Relaxed structures: P4/nmm LaSF(101) on C2/c Li3TaO4(010)

2 cells of LaSF(101) on 1 of Li3TaO4(010), with [010] along [100]; the film is strained by +4.4% and +2.6% in the plane and −2.5% along its normal. The learned potential PET-MAD placed the film on the substrate, for up to three pairs of terminations. DFT then relaxed up to 6 Å on each side of the interface, with the rest of the substrate held and the rest of the film rigid, and the same atoms of each slab alone.

The interface (24 F, 24 La, 60 Li, 80 O, 24 S and 20 Ta atoms), relaxed in r2SCAN+rVV10:
232
Lattice="8.4308 0 0 4.2121 8.2308 0 0 0 56" pbc="T T F"
Li 6.314 0.913 7.649
O 8.429 0.873 7.572
O 2.108 3.236 7.58
Li 4.226 3.198 7.646
O 4.039 5.245 7.623
O 10.707 7.101 7.636
Li 2.051 1.213 7.683
Li 8.49 2.894 7.684
Li 6.571 5.161 7.666
O 8.568 5.262 7.695
O 6.186 7.084 7.696
Li 8.191 7.185 7.673
O 4.18 0.962 7.83
O 6.358 3.152 7.829
Ta 10.433 5.087 7.94
Ta 4.319 7.254 7.938
Ta 4.064 1.038 9.686
Ta 6.474 3.077 9.685
O 10.518 5.102 9.79
O 4.232 7.241 9.789
O 2.189 1.086 9.85
O 6.196 1.12 9.855
O 4.341 2.996 9.854
O 8.348 3.028 9.851
Li 4.181 5.047 9.94
Li 8.421 5.227 9.866
Li 6.33 7.115 9.867
Li 10.569 7.3 9.933
Li 8.619 1.042 10.039
Li 1.916 3.071 10.035
O 6.308 5.048 9.968
O 8.44 7.298 9.968
O 4.199 0.928 11.845
O 6.337 3.188 11.846
Li 10.711 5.147 11.797
Li 4.036 7.199 11.798
Li 2.057 0.946 11.889
Li 6.317 1.129 11.94
Li 4.22 2.987 11.94
Li 8.481 3.171 11.89
O 8.304 5.24 11.948
O 6.445 7.107 11.948
O 8.417 0.978 12.046
O 2.119 3.137 12.046
O 4.299 5.197 11.961
O 10.45 7.149 11.961
Ta 6.177 5.141 12.1
Ta 8.572 7.205 12.1
Ta 8.287 1.025 13.926
Ta 2.25 3.09 13.926
O 6.308 5.094 13.981
O 8.441 7.253 13.981
O 1.982 1.124 14.078
O 6.409 1.081 14.065
O 4.128 3.034 14.065
O 8.555 2.991 14.078
Li 8.371 5.061 14.136
Li 4.208 5.244 14.087
Li 10.541 7.102 14.087
Li 6.378 7.286 14.136
O 10.521 5.051 14.199
O 4.228 7.295 14.199
Li 4.389 1.033 14.258
Li 6.147 3.082 14.258
Li 6.496 5.149 15.999
Li 8.253 7.198 15.999
Li 6.265 0.945 16.12
O 8.415 0.935 16.057
O 2.122 3.18 16.057
Li 4.272 3.17 16.12
Li 2.102 1.129 16.169
Li 8.435 2.987 16.169
O 4.088 5.24 16.178
O 8.515 5.197 16.191
O 6.234 7.149 16.191
O 10.661 7.107 16.178
O 4.202 0.978 16.275
O 6.335 3.137 16.275
Ta 10.393 5.141 16.33
Ta 4.356 7.205 16.33
Ta 4.071 1.025 18.156
Ta 6.466 3.09 18.156
O 10.524 5.094 18.21
O 4.225 7.253 18.21
O 2.193 1.081 18.295
O 6.198 1.124 18.308
O 4.339 2.991 18.308
O 8.344 3.034 18.295
Li 8.423 5.244 18.316
Li 6.326 7.102 18.316
Li 4.156 5.061 18.366
O 6.306 5.051 18.428
O 8.443 7.295 18.428
Li 10.593 7.286 18.366
Li 8.605 1.033 18.487
Li 1.932 3.082 18.487
Li 10.711 5.149 20.228
Li 4.038 7.198 20.228
Li 2.05 0.945 20.349
O 4.2 0.935 20.287
O 6.337 3.18 20.287
Li 8.487 3.17 20.349
Li 6.317 1.129 20.399
Li 4.22 2.987 20.399
O 4.299 5.197 20.42
O 8.304 5.24 20.407
O 6.445 7.107 20.407
O 10.45 7.149 20.42
O 8.417 0.978 20.505
O 2.119 3.137 20.505
Ta 6.177 5.141 20.559
Ta 8.572 7.205 20.559
Ta 8.293 1.008 22.395
Ta 2.249 3.103 22.388
O 6.314 5.107 22.423
O 8.436 7.267 22.43
O 6.415 1.069 22.549
O 4.124 3.018 22.535
O 8.554 2.983 22.526
Li 8.425 5.065 22.545
Li 4.181 5.261 22.541
Li 10.56 7.095 22.535
O 1.988 1.121 22.554
O 10.52 5.052 22.647
Li 6.348 7.294 22.553
Li 4.382 1.029 22.744
Li 6.14 3.08 22.69
O 4.242 7.288 22.669
Li 6.576 5.183 24.298
Li 8.228 7.187 24.364
O 8.421 0.894 24.522
Li 8.393 3.072 24.527
O 2.106 3.198 24.516
Li 6.216 0.823 24.595
Li 2.173 1.065 24.62
Li 4.298 3.298 24.581
O 4.042 5.262 24.588
O 8.521 5.265 24.56
O 6.329 3.308 24.677
O 6.249 7.081 24.723
O 10.665 7.112 24.731
Ta 10.365 5.155 24.841
Ta 4.366 7.173 24.846
O 4.224 0.804 24.851
Li 1.849 2.987 26.513
O 4.356 3.033 26.491
Ta 6.494 3.033 26.516
O 8.358 3.084 26.457
O 2.195 1.079 26.661
Ta 4.063 1.104 26.725
O 6.231 1.135 26.703
O 10.459 5.038 26.715
O 4.287 7.244 26.732
Li 8.651 1.097 26.833
Li 6.319 7.295 26.811
Li 10.602 7.338 26.818
Li 4.088 4.94 27.313
Li 8.536 4.973 27.389
O 8.428 7.588 27.655
O 6.327 4.496 27.751
S 8.415 1.885 29.15
S 4.181 2.045 29.169
F 3.782 5.445 29.186
F 8.676 5.168 29.29
La 6.384 3.732 30.05
La 8.419 7.602 30.122
La 2.058 3.692 30.181
La 4.147 7.587 30.367
F 6.308 6.31 30.56
F 10.46 6.334 30.968
S 2.084 1.069 31.637
S 6.286 1.094 31.629
S 4.208 4.188 32.199
S 8.395 4.133 32.264
F 8.362 7.228 32.721
F 4.204 7.264 32.762
La 10.485 5.872 33.532
La 6.309 5.849 33.562
La 4.185 1.468 33.653
La 8.4 1.5 33.686
F 2.079 0.05 34.492
F 6.294 0.05 34.492
S 2.077 3.253 34.981
S 6.292 3.253 34.981
S 4.185 6.15 35.648
S 8.4 6.15 35.648
F 4.184 1.13 36.145
F 8.399 1.13 36.145
La 6.291 7.904 36.949
La 10.506 7.904 36.949
La 4.185 3.587 37.079
La 8.401 3.587 37.079
F 2.078 2.135 37.892
F 6.293 2.135 37.892
S 6.291 5.339 38.382
S 10.507 5.339 38.382
S 4.187 0.005 39.048
S 8.403 0.005 39.048
F 4.183 3.216 39.546
F 8.398 3.216 39.546
La 2.078 1.759 40.35
La 6.293 1.759 40.35
La 4.184 5.673 40.48
La 8.4 5.673 40.48
F 6.292 4.221 41.293
F 10.508 4.221 41.293
S 6.29 7.425 41.782
S 10.506 7.425 41.782
S 4.186 2.09 42.449
S 8.402 2.09 42.449
F 4.182 5.301 42.947
F 8.398 5.301 42.947
La 2.077 3.82 43.749
La 6.292 3.82 43.749
La 4.182 7.759 43.907
La 8.398 7.759 43.907
F 6.29 6.275 44.672
F 10.505 6.275 44.672
S 2.077 1.21 45.224
S 6.293 1.21 45.224
S 4.183 4.165 45.803
S 8.398 4.165 45.803
F 4.176 7.185 46.489
F 8.392 7.185 46.489
La 6.286 5.893 47.075
La 10.501 5.893 47.075
La 4.187 1.734 47.392
La 8.402 1.734 47.392
F 6.276 7.976 48.122
F 10.491 7.976 48.122
S 2.078 3.338 48.476
S 6.293 3.338 48.476

The strained slab of P4/nmm LaSF(101) alone (24 F, 24 La and 24 S atoms), relaxed in r2SCAN+rVV10:
72
Lattice="8.4308 0 0 4.2121 8.2308 0 0 0 33.6" pbc="T T F"
S 4.191 1.973 7.06
S 8.419 1.958 7.053
F 3.797 5.591 7.367
F 8.666 5.561 7.4
La 2.089 3.681 8.104
La 6.317 3.451 8.15
La 4.157 7.641 8.447
La 8.398 7.645 8.445
F 6.273 6.347 8.832
F 10.486 6.401 9.189
S 6.293 1.119 9.744
S 2.077 1.157 9.717
S 4.2 4.133 10.277
S 8.386 4.124 10.291
F 4.217 7.285 10.853
F 8.353 7.285 10.852
La 6.287 5.813 11.607
La 10.501 5.827 11.625
La 4.167 1.507 11.785
La 8.416 1.502 11.787
F 2.076 0.037 12.582
F 6.291 0.037 12.582
S 2.074 3.241 13.071
S 6.29 3.241 13.071
S 4.182 6.137 13.738
S 8.397 6.137 13.738
F 4.181 1.117 14.236
F 8.396 1.117 14.236
La 6.288 7.891 15.04
La 10.504 7.891 15.04
La 4.183 3.575 15.169
La 8.398 3.575 15.169
F 2.075 2.123 15.982
F 6.29 2.123 15.982
S 6.289 5.327 16.472
S 10.504 5.327 16.472
S 8.396 8.223 17.139
S 12.612 8.223 17.139
F 4.18 3.203 17.637
F 8.396 3.203 17.637
La 2.075 1.746 18.44
La 6.291 1.746 18.44
La 4.182 5.66 18.57
La 8.397 5.66 18.57
F 6.29 4.208 19.383
F 10.505 4.208 19.383
S 6.288 7.412 19.873
S 10.503 7.412 19.873
S 4.184 2.078 20.539
S 8.399 2.078 20.539
F 4.179 5.289 21.037
F 8.395 5.289 21.037
La 2.074 3.807 21.839
La 6.29 3.807 21.839
La 4.179 7.747 21.998
La 8.395 7.747 21.998
F 6.287 6.263 22.762
F 10.503 6.263 22.762
S 2.074 1.198 23.314
S 6.29 1.198 23.314
S 4.18 4.152 23.893
S 8.396 4.152 23.893
F 4.174 7.172 24.579
F 8.389 7.172 24.579
La 6.283 5.88 25.166
La 10.498 5.88 25.166
La 4.184 1.722 25.482
La 8.399 1.722 25.482
F 6.273 7.964 26.212
F 10.488 7.964 26.212
S 2.075 3.325 26.566
S 6.29 3.325 26.566
